Relaxed surfaces of TlNiS (I41/a)

Miller indices refer to the conventional cell with roughly a = 5.4 Å, c = 32.8 Å. A slab's termination, or an adsorbate's site, needn't be the most stable one. Unless it was free, the lattice is the bulk crystal's, which may come from another functional.

A (104) slab (40 Ni, 40 S and 40 Tl atoms, net moment 20.7 μB), relaxed in r2SCAN+rVV10 with the first 48 atoms held:
120
Lattice="5.384 0 0 0 38.6836 0 0 0 27.1011" pbc="T T F"
S 2.689 5.532 11.672
S 2.374 15.024 11.939
Tl 0.023 19.959 11.917
S 3.01 34.369 11.935
Tl 5.361 0.538 12.035
Tl 0.071 10.236 11.996
Tl 5.313 29.603 11.957
Ni 1.346 22.594 12.148
Ni 4.038 32.265 12.148
Ni 1.346 12.926 12.15
Ni 4.038 22.597 12.15
S 2.695 24.519 12.201
S 2.689 2.175 12.664
Ni 1.346 4.097 12.714
Ni 4.038 4.1 12.717
Ni 4.038 13.768 12.714
Ni 1.346 33.113 12.717
Tl 0.023 26.156 12.83
Tl 5.361 6.735 12.948
S 3.01 11.67 12.926
Tl 5.313 16.459 12.869
S 2.374 31.009 12.93
Tl 0.071 35.774 12.908
S 2.695 21.163 13.192
S 5.381 23.375 13.909
Tl 2.621 8.763 14.193
S 0.318 13.528 14.171
Tl 2.763 28.079 14.232
S 5.066 32.867 14.175
Tl 2.715 37.802 14.153
Tl 2.669 18.381 14.271
Ni 1.346 1.757 14.387
Ni 4.038 1.753 14.384
S 0.003 3.679 14.437
Ni 1.346 11.424 14.384
Ni 4.038 30.769 14.387
S 5.381 20.018 14.9
Ni 4.038 12.272 14.953
Ni 1.346 21.943 14.953
Ni 4.038 21.94 14.951
Ni 1.346 31.611 14.951
Tl 2.715 5.316 15.066
Tl 2.763 14.934 15.144
Tl 2.621 34.302 15.106
S 5.066 10.169 15.166
Tl 2.669 24.578 15.184
S 0.318 29.513 15.162
S 0.003 0.322 15.429
Tl 0.002 6.065 6.287
S 2.693 8.232 7.184
S 2.699 5.197 8.186
Tl 5.372 9.583 8.262
Ni 1.417 7.01 8.463
Ni 3.98 7.019 8.466
Tl 2.447 33.151 8.468
Tl 2.691 23.618 8.556
S 0.094 35.374 9.03
S 5.364 15.964 9.052
S 5.379 25.917 9.32
Tl 2.474 12.296 9.433
Tl 2.69 2.156 9.627
Ni 1.362 4.848 9.916
Ni 4.029 4.848 9.922
Tl 2.344 17.423 9.902
S 0.01 6.68 10.022
Tl 3.039 36.873 10.037
Ni 1.131 14.615 10.266
Tl 2.685 27.302 10.328
Ni 4.275 34.064 10.262
S 0.001 22.913 10.425
Tl 2.723 8.47 10.565
Ni 4.087 15.226 10.637
Ni 4.121 24.745 10.649
Ni 1.266 24.754 10.649
S 5.024 13.151 10.739
S 0.319 32.51 10.709
Ni 1.319 34.618 10.66
S 0.002 3.349 10.844
S 2.694 2.521 16.239
Ni 1.415 19.759 16.444
Ni 3.963 19.76 16.441
Tl 5.381 7.006 16.528
S 2.476 12.137 16.514
Tl 5.381 26.378 16.508
S 2.91 31.525 16.519
Tl 5.353 36.134 16.504
S 2.69 21.542 16.672
Ni 1.256 10.296 16.778
Tl 0.011 17.242 16.848
Ni 4.14 29.69 16.784
S 2.728 8.624 17.072
S 2.654 28.032 17.066
S 2.686 37.884 17.072
Ni 4.05 1.047 17.188
Ni 1.333 1.051 17.193
Ni 3.889 10.579 17.216
Ni 1.489 29.99 17.242
Tl 0.012 3.67 17.509
Tl 5.274 13.324 17.502
Tl 5.378 22.575 17.588
Tl 0.132 32.669 17.575
S 2.693 18.538 17.702
Ni 1.262 8.358 18.587
Ni 4.114 27.724 18.579
Ni 1.276 37.559 18.632
Ni 4.104 37.55 18.628
Ni 4.108 8.552 18.701
S 0.082 10.308 18.725
Ni 1.268 27.938 18.683
S 5.296 29.688 18.746
S 5.382 0.686 18.922
Tl 2.602 25.292 18.92
Tl 2.716 35.006 18.904
Tl 2.758 5.908 19.024
S 0.049 26.644 19.932
S 0.003 36.353 19.925
S 5.344 7.317 19.994
Tl 2.574 9.587 20.721
Tl 2.788 29.009 20.683
Tl 2.694 38.617 20.766

A (114) slab (32 Ni, 32 S and 32 Tl atoms, net moment 18 μB), relaxed in r2SCAN+rVV10:
96
Lattice="7.6141 0 0 3.807 17.7801 0 0 0 27.5797" pbc="T T F"
Tl 8.597 13.282 7.346
Tl 4.734 4.423 7.431
Tl 1.007 4.385 7.458
Tl 4.736 13.319 7.521
S 6.676 2.275 7.585
S 6.658 11.175 7.585
S 2.908 10.968 7.844
S 2.806 2.074 7.856
Ni 4.846 1.549 8.376
Ni 8.483 10.439 8.375
Ni 0.811 1.454 8.475
Ni 4.906 10.359 8.472
S 8.679 8.312 8.764
S 8.467 17.199 8.758
S 4.69 8.254 9.071
S 4.834 17.126 9.071
Ni 6.607 0.025 9.502
Ni 2.897 0.544 9.532
Ni 6.725 8.912 9.498
Ni 2.822 9.46 9.548
Tl 6.727 6.012 9.964
Tl 6.662 14.884 10.043
Tl 10.406 14.91 9.974
Tl 2.882 6.01 10.056
Tl 0.873 2.928 10.732
Tl 4.611 2.917 10.707
Tl 4.82 11.812 10.739
Tl 8.765 11.81 10.703
Ni 8.682 7.974 10.946
Ni 8.439 16.87 10.943
Ni 0.879 0.131 11.258
Ni 4.837 9.007 11.261
S 6.384 0.746 11.616
S 6.941 9.649 11.607
S 2.986 0.519 11.82
S 2.729 9.386 11.831
S 4.971 6.814 12.215
S 4.558 15.707 12.204
S 8.313 6.583 12.64
S 8.826 15.488 12.641
Ni 2.826 7.201 12.73
Ni 6.697 16.103 12.727
Ni 6.652 8.111 13.196
Ni 10.502 16.993 13.209
Tl 2.809 4.331 13.381
Tl 6.717 13.254 13.357
Tl 6.551 4.279 13.479
Tl 2.932 13.147 13.497
Tl 0.875 1.372 14.082
Tl 4.871 10.241 14.1
Tl 4.704 1.266 14.223
Tl 8.612 10.188 14.199
Ni 4.769 6.408 14.383
Ni 4.727 15.306 14.371
Ni 8.596 7.319 14.85
S 3.108 7.936 14.94
Ni 8.531 16.197 14.853
S 6.402 16.811 14.938
S 6.45 7.706 15.365
S 10.67 16.592 15.375
S 8.692 5.133 15.749
S 8.435 14 15.76
S 4.48 4.87 15.972
S 5.037 13.774 15.963
Ni 6.584 5.513 16.319
Ni 10.542 14.388 16.322
Ni 2.739 6.545 16.634
Ni 6.789 15.43 16.637
Tl 6.601 2.707 16.84
Tl 2.934 11.592 16.848
Tl 2.656 2.709 16.877
Tl 6.81 11.602 16.872
Tl 8.539 8.51 17.523
Tl 8.566 17.416 17.536
Tl 4.694 8.508 17.616
Tl 4.822 17.39 17.606
Ni 8.599 5.059 18.032
Ni 8.524 13.975 18.048
Ni 4.696 5.607 18.082
Ni 4.814 14.495 18.078
S 6.732 6.265 18.509
S 10.394 15.174 18.508
S 2.742 6.207 18.816
S 6.761 15.101 18.822
Ni 6.515 4.161 19.107
Ni 2.996 13.065 19.104
Ni 2.938 4.081 19.205
Ni 6.576 12.97 19.204
S 0.899 3.551 19.735
S 8.615 12.445 19.724
S 4.763 3.344 19.995
S 4.745 12.245 19.995
Tl 6.685 1.201 20.059
Tl 2.8 10.134 20.122
Tl 6.687 10.097 20.148
Tl 2.824 1.238 20.234

A (103) slab (24 Ni, 24 S and 24 Tl atoms, net moment 13.5 μB), relaxed in r2SCAN+rVV10 with the first 31 atoms held:
72
Lattice="5.384 0 0 -2.692 17.9827 0 0 0 29.3118" pbc="T T F"
S 0.003 4.222 11.575
Ni 1.346 13.903 11.565
Tl 0.071 11.214 11.746
Tl -0.071 17.498 11.839
S 2.689 6.507 12.01
Ni -1.346 14.808 12.02
S 3.01 12.753 12.491
Tl -0.023 1.597 12.991
Tl -0.023 7.859 13.126
Ni 1.346 5.213 13.223
Ni 4.038 5.216 13.225
S 2.689 3.299 13.411
S 0.318 14.752 13.495
Ni 1.346 12.691 13.969
Tl 2.621 10.026 14.11
Tl 2.763 16.268 14.286
Ni -1.346 13.603 14.427
S -0.318 11.542 14.901
S 0.003 5.012 14.984
Ni 1.346 3.099 15.173
Ni 4.038 3.095 15.171
Tl 2.715 0.452 15.27
Tl 2.715 6.714 15.405
S 2.374 13.54 15.905
S 0.003 1.804 16.385
Ni 1.346 11.485 16.376
Tl 0.071 8.796 16.557
Tl -0.071 15.08 16.65
S 2.689 4.089 16.821
Ni -1.346 12.39 16.831
S 3.01 10.335 17.301
Tl -0.002 6.214 6.644
S 2.696 8.517 7.222
Tl 0.011 10.005 8.11
S 0.018 16.547 8.132
S 2.707 5.648 8.624
Ni 1.422 7.476 8.65
Ni 3.982 7.498 8.659
Tl 5.064 0.142 8.775
Tl 2.494 13.065 8.9
Ni 1.183 15.455 9.577
Ni -1.309 16.013 9.753
S -0.321 14.017 10.124
S 0.015 7.37 10.239
Tl 2.685 2.848 10.392
Ni 1.366 5.526 10.385
Ni 4.031 5.538 10.397
Tl 2.725 9.236 10.545
S 2.453 16.046 11.182
Tl 2.661 17.097 17.908
Ni 1.343 2.803 18.019
Ni 4.032 2.801 18.017
Tl -0.029 5.427 17.967
S 2.683 0.958 18.186
S 0.248 12.471 18.367
Ni 1.396 10.619 18.838
Tl 2.658 7.41 19.03
Ni -1.229 11.075 19.259
Tl 2.83 13.798 19.271
S -0.102 9.063 19.421
Ni 1.279 0.858 19.764
Ni 4.091 0.853 19.762
S -0.008 2.644 19.781
Tl 2.681 3.8 20.546
Tl 0.004 16.393 20.547
S 2.553 11.009 20.781
Ni 1.404 9.022 20.923
Ni 3.925 9.318 21.047
S 2.689 17.789 21.166
Tl -0.147 6.695 21.661
S 2.71 8.191 22.449
Tl 0.118 10.618 22.845
